Relaxed structures: C2/m Ga2O3(100) on I-42d CuBSe2(110)

4 cells of Ga2O3(100) on 2 of CuBSe2(110), with [010] along [1-11]; the film is strained by +1.6% and +0.3% in the plane and −0.8% along its normal. The learned potential PET-MAD placed the film on the substrate, for up to three pairs of terminations. DFT then relaxed up to 6 Å on each side of the interface, with the rest of the substrate held and the rest of the film rigid, and the same atoms of each slab alone.

The interface (20 B, 20 Cu, 64 Ga, 96 O and 40 Se atoms), relaxed in r2SCAN+rVV10:
240
Lattice="6.0952 0 0 3.0293 11.7986 0 0 0 56" pbc="T T F"
Se 5.229 0.95 6.942
Se 3.696 6.85 6.942
Se 1.321 3.395 7.596
Se 5.883 9.294 7.596
B 5.563 2.562 7.941
Cu 1.894 5.713 7.873
B 4.03 8.461 7.941
Cu 6.456 11.612 7.873
Cu 5.966 0.221 9.106
Se 4.337 3.617 9.137
Cu 4.433 6.121 9.106
Se 2.804 9.516 9.137
B 2.36 2.938 9.316
B 6.922 8.837 9.316
Se 2.181 0.868 9.524
Se 6.743 6.767 9.524
Se 1.467 3.819 11.017
Se 6.029 9.718 11.017
Cu 5.363 2.962 11.198
B 7.603 5.894 11.196
Cu 3.83 8.861 11.198
B 6.07 11.793 11.196
Se 5.032 0.606 11.331
Se 3.5 6.506 11.331
Se 1.989 0.601 12.875
Se 6.551 6.501 12.875
B 0 0 13.047
Cu 2.281 2.95 13.047
B 4.562 5.899 13.047
Cu 6.843 8.849 13.047
Se 4.48 3.823 13.219
Se 2.947 9.722 13.219
Se 5.247 0.874 14.739
Se 3.714 6.773 14.739
Cu 3.048 0 14.911
B 5.329 2.95 14.911
Cu 1.515 5.899 14.911
B 3.796 8.849 14.911
Se 1.222 3.551 15.083
Se 5.785 9.45 15.083
Se 4.27 3.551 16.604
Se 2.737 9.45 16.604
Cu 0 0 16.776
B 2.281 2.95 16.776
Cu 4.562 5.899 16.776
B 6.843 8.849 16.776
Se 2.199 0.874 16.948
Se 6.762 6.773 16.948
Se 1.433 3.823 18.468
Se 5.995 9.722 18.468
B 3.048 0 18.64
Cu 5.329 2.95 18.64
B 1.515 5.899 18.64
Cu 3.796 8.849 18.64
Se 5.037 0.601 18.812
Se 3.503 6.501 18.812
Se 6.545 6.501 20.344
Se 1.984 0.59 20.362
Cu 2.301 2.949 20.493
B 4.553 5.881 20.492
Cu 6.855 8.859 20.509
B 9.111 11.777 20.49
Se 4.501 3.811 20.675
Se 2.964 9.704 20.673
Se 5.225 0.872 22.153
Se 3.722 6.761 22.173
B 5.395 2.945 22.369
B 3.864 8.841 22.367
Se 1.271 3.625 22.541
Cu 7.507 6.138 22.539
Cu 2.932 0.255 22.623
Se 5.823 9.54 22.558
B 2.499 2.52 23.691
B 7.066 8.41 23.663
Cu 4.869 5.663 23.904
Cu 3.265 11.566 23.884
Se 4.353 3.332 24.111
Se 2.808 9.244 24.096
Se 2.061 0.941 24.714
Se 6.76 6.796 24.673
O 0.778 2.098 27.431
O 3.846 2.101 27.425
O 3.823 5.454 27.37
O 6.866 5.453 27.423
O 3.823 7.99 27.419
O 3.815 11.351 27.38
O 6.886 11.351 27.392
O 6.869 8 27.462
Ga 2.325 0.826 27.616
Ga 2.298 6.723 27.65
Ga 5.363 0.828 27.657
Ga 5.34 6.726 27.664
Ga 3.832 3.785 28.244
Ga 3.822 9.681 28.239
Ga 6.874 3.776 28.262
Ga 6.873 9.692 28.264
O 2.311 3.797 29.299
O 5.347 3.801 29.306
O 5.34 9.701 29.299
O 8.402 9.698 29.304
O 2.316 0.793 29.515
O 5.362 0.793 29.54
O 2.305 6.691 29.538
O 5.341 6.692 29.545
Ga 0.797 0.83 30.537
Ga 3.832 0.832 30.54
Ga 6.873 6.731 30.543
Ga 3.821 6.732 30.559
Ga 2.309 3.679 31.242
Ga 5.355 3.675 31.244
Ga 5.345 9.58 31.242
Ga 8.395 9.58 31.243
O 0.788 2.474 31.343
O 6.871 8.376 31.344
O 3.831 2.472 31.351
O 3.827 5.09 31.434
O 6.877 5.091 31.429
O 3.823 8.376 31.358
O 3.823 10.993 31.43
O 6.866 10.992 31.428
O 2.308 3.877 33.231
O 5.356 3.877 33.231
O 5.346 9.777 33.231
O 8.394 9.777 33.231
O 2.312 0.645 33.328
O 5.36 0.645 33.328
O 2.303 6.544 33.328
O 5.351 6.544 33.328
Ga 3.828 5.327 33.395
Ga 6.875 5.327 33.395
Ga 3.819 11.227 33.395
Ga 6.866 11.227 33.395
Ga 2.311 2.273 34.194
Ga 5.359 2.273 34.194
Ga 2.302 8.173 34.194
Ga 5.35 8.173 34.194
O 0.787 2.317 35.23
O 3.835 2.317 35.23
O 3.826 8.216 35.23
O 6.873 8.216 35.23
O 3.828 5.178 35.316
O 6.876 5.178 35.316
O 3.819 11.077 35.316
O 6.867 11.077 35.316
Ga 2.304 5.22 36.353
Ga 5.352 5.22 36.353
Ga 5.343 11.12 36.353
Ga 8.39 11.12 36.353
O 2.312 0.95 37.218
O 5.36 0.95 37.218
Ga 0.788 2.166 37.151
Ga 3.836 2.166 37.151
O 2.303 6.849 37.218
O 5.351 6.849 37.218
Ga 3.826 8.066 37.151
Ga 6.874 8.066 37.151
O 2.308 3.615 37.314
O 5.355 3.615 37.314
O 5.346 9.515 37.314
O 8.394 9.515 37.314
O 0.787 2.397 39.123
O 3.834 2.397 39.123
O 3.825 8.296 39.123
O 6.873 8.296 39.123
O 3.829 5.064 39.22
O 6.877 5.064 39.22
O 3.82 10.963 39.22
O 6.868 10.963 39.22
Ga 2.306 3.847 39.287
Ga 5.354 3.847 39.287
Ga 5.345 9.746 39.287
Ga 8.392 9.746 39.287
Ga 0.79 0.793 40.086
Ga 3.837 0.793 40.086
Ga 3.828 6.692 40.086
Ga 6.876 6.692 40.086
O 2.314 0.836 41.122
O 5.361 0.836 41.122
O 2.304 6.736 41.122
O 5.352 6.736 41.122
O 2.307 3.697 41.208
O 5.354 3.697 41.208
O 5.345 9.597 41.208
O 8.393 9.597 41.208
Ga 3.83 3.74 42.244
Ga 6.878 3.74 42.244
Ga 3.821 9.639 42.244
Ga 6.869 9.639 42.244
Ga 2.314 0.685 43.043
Ga 5.361 0.685 43.043
Ga 2.305 6.585 43.043
Ga 5.352 6.585 43.043
O 3.829 5.369 43.11
O 6.877 5.369 43.11
O 3.82 11.268 43.11
O 6.868 11.268 43.11
O 0.786 2.135 43.206
O 3.834 2.135 43.206
O 3.825 8.034 43.206
O 6.872 8.034 43.206
O 2.313 0.918 45.007
O 5.36 0.918 45.007
O 2.304 6.817 45.007
O 5.351 6.817 45.007
O 2.309 3.533 45.084
O 5.356 3.533 45.084
O 5.347 9.432 45.084
O 8.395 9.432 45.084
Ga 0.786 2.331 45.21
Ga 3.834 2.331 45.21
Ga 3.825 8.23 45.21
Ga 6.872 8.23 45.21
Ga 2.307 5.177 45.887
Ga 5.354 5.177 45.887
Ga 5.345 11.076 45.887
Ga 8.393 11.076 45.887
O 3.83 5.215 46.895
O 6.878 5.215 46.895
O 3.821 11.114 46.895
O 6.869 11.114 46.895
O 0.786 2.213 47.154
O 3.833 2.213 47.154
O 3.824 8.113 47.154
O 6.872 8.113 47.154
Ga 2.31 2.228 48.211
Ga 5.357 2.228 48.211
Ga 2.301 8.127 48.211
Ga 5.348 8.127 48.211
Ga 3.83 5.186 48.781
Ga 6.878 5.186 48.781
Ga 3.821 11.085 48.781
Ga 6.869 11.085 48.781
O 2.308 3.919 49.033
O 5.356 3.919 49.033
O 5.346 9.818 49.033
O 8.394 9.818 49.033
O 2.312 0.547 49.054
O 5.36 0.547 49.054
O 2.303 6.447 49.054
O 5.35 6.447 49.054

The strained slab of C2/m Ga2O3(100) alone (64 Ga and 96 O atoms), relaxed in r2SCAN+rVV10:
160
Lattice="6.0952 0 0 3.0293 11.7986 0 0 0 35.84" pbc="T T F"
O 0.784 2.084 7.121
O 3.832 2.085 7.121
O 3.827 5.456 7.1
O 6.874 5.454 7.099
O 3.822 7.983 7.122
O 6.87 7.985 7.121
O 3.818 11.354 7.1
O 6.865 11.354 7.099
Ga 2.31 0.817 7.363
Ga 5.357 0.817 7.362
Ga 2.3 6.716 7.362
Ga 5.349 6.716 7.362
Ga 3.83 3.775 7.939
Ga 6.877 3.775 7.939
Ga 3.82 9.674 7.94
Ga 6.868 9.674 7.94
O 2.306 3.788 8.995
O 5.353 3.788 8.995
O 5.344 9.688 8.995
O 8.392 9.688 8.995
O 2.31 0.79 9.247
O 5.357 0.79 9.247
O 2.301 6.689 9.247
O 5.348 6.689 9.247
Ga 0.786 0.827 10.256
Ga 3.834 0.827 10.255
Ga 3.824 6.726 10.255
Ga 6.872 6.726 10.255
Ga 2.307 3.673 10.939
Ga 5.354 3.673 10.939
Ga 5.345 9.572 10.94
Ga 8.393 9.572 10.939
O 0.784 2.471 11.054
O 3.831 2.471 11.054
O 3.828 5.083 11.133
O 6.875 5.083 11.133
O 3.822 8.371 11.054
O 6.87 8.371 11.054
O 3.818 10.983 11.133
O 6.866 10.982 11.133
O 2.306 3.869 12.934
O 5.354 3.869 12.934
O 5.345 9.769 12.934
O 8.392 9.769 12.934
O 2.31 0.637 13.031
O 5.358 0.637 13.031
O 2.301 6.536 13.031
O 5.349 6.536 13.031
Ga 3.826 5.319 13.098
Ga 6.874 5.319 13.098
Ga 3.817 11.219 13.098
Ga 6.864 11.219 13.098
Ga 2.309 2.265 13.897
Ga 5.357 2.265 13.897
Ga 2.3 8.165 13.897
Ga 5.348 8.165 13.897
O 0.786 2.309 14.933
O 3.833 2.309 14.933
O 3.824 8.208 14.933
O 6.872 8.208 14.933
O 3.826 5.17 15.019
O 6.874 5.17 15.019
O 3.817 11.069 15.019
O 6.865 11.069 15.019
Ga 2.303 5.212 16.055
Ga 5.35 5.212 16.055
Ga 5.341 11.111 16.055
Ga 8.389 11.111 16.055
O 2.311 0.942 16.921
O 5.358 0.942 16.921
Ga 0.786 2.158 16.854
Ga 3.834 2.158 16.854
O 2.301 6.841 16.921
O 5.349 6.841 16.921
Ga 3.825 8.057 16.854
Ga 6.872 8.057 16.854
O 2.306 3.607 17.017
O 5.354 3.607 17.017
O 5.344 9.507 17.017
O 8.392 9.507 17.017
O 0.785 2.389 18.826
O 3.832 2.389 18.826
O 3.823 8.288 18.826
O 6.871 8.288 18.826
O 3.827 5.056 18.923
O 6.875 5.056 18.923
O 3.818 10.955 18.923
O 6.866 10.955 18.923
Ga 2.304 3.839 18.99
Ga 5.352 3.839 18.99
Ga 5.343 9.738 18.99
Ga 8.391 9.738 18.99
Ga 0.788 0.784 19.789
Ga 3.836 0.784 19.789
Ga 3.826 6.684 19.789
Ga 6.874 6.684 19.789
O 2.312 0.828 20.825
O 5.359 0.828 20.825
O 2.303 6.728 20.825
O 5.35 6.728 20.825
O 2.305 3.689 20.911
O 5.353 3.689 20.911
O 5.343 9.589 20.911
O 8.391 9.589 20.911
Ga 3.829 3.731 21.947
Ga 6.876 3.731 21.947
Ga 3.82 9.631 21.947
Ga 6.867 9.631 21.947
Ga 2.312 0.677 22.746
Ga 5.36 0.677 22.746
Ga 2.303 6.577 22.746
Ga 5.351 6.577 22.746
O 3.828 5.36 22.812
O 6.875 5.36 22.812
O 3.818 11.26 22.812
O 6.866 11.26 22.812
O 0.784 2.127 22.909
O 3.832 2.127 22.909
O 3.823 8.026 22.909
O 6.87 8.026 22.909
O 2.311 0.91 24.71
O 5.359 0.91 24.71
O 2.302 6.809 24.71
O 5.349 6.809 24.71
O 2.307 3.524 24.787
O 5.355 3.524 24.787
O 5.346 9.424 24.787
O 8.393 9.424 24.787
Ga 0.785 2.322 24.913
Ga 3.832 2.322 24.913
Ga 3.823 8.222 24.913
Ga 6.871 8.222 24.913
Ga 2.305 5.168 25.59
Ga 5.352 5.168 25.59
Ga 5.343 11.068 25.59
Ga 8.391 11.068 25.59
O 3.829 5.206 26.597
O 6.876 5.206 26.597
O 3.82 11.106 26.597
O 6.867 11.106 26.597
O 0.784 2.205 26.856
O 3.832 2.205 26.856
O 3.822 8.105 26.856
O 6.87 8.105 26.856
Ga 2.308 2.22 27.914
Ga 5.356 2.22 27.914
Ga 2.299 8.119 27.914
Ga 5.346 8.119 27.914
Ga 3.828 5.178 28.484
Ga 6.876 5.178 28.484
Ga 3.819 11.077 28.484
Ga 6.867 11.077 28.484
O 2.306 3.911 28.736
O 5.354 3.911 28.736
O 5.345 9.81 28.736
O 8.392 9.81 28.736
O 2.31 0.539 28.757
O 5.358 0.539 28.757
O 2.301 6.438 28.757
O 5.349 6.438 28.757
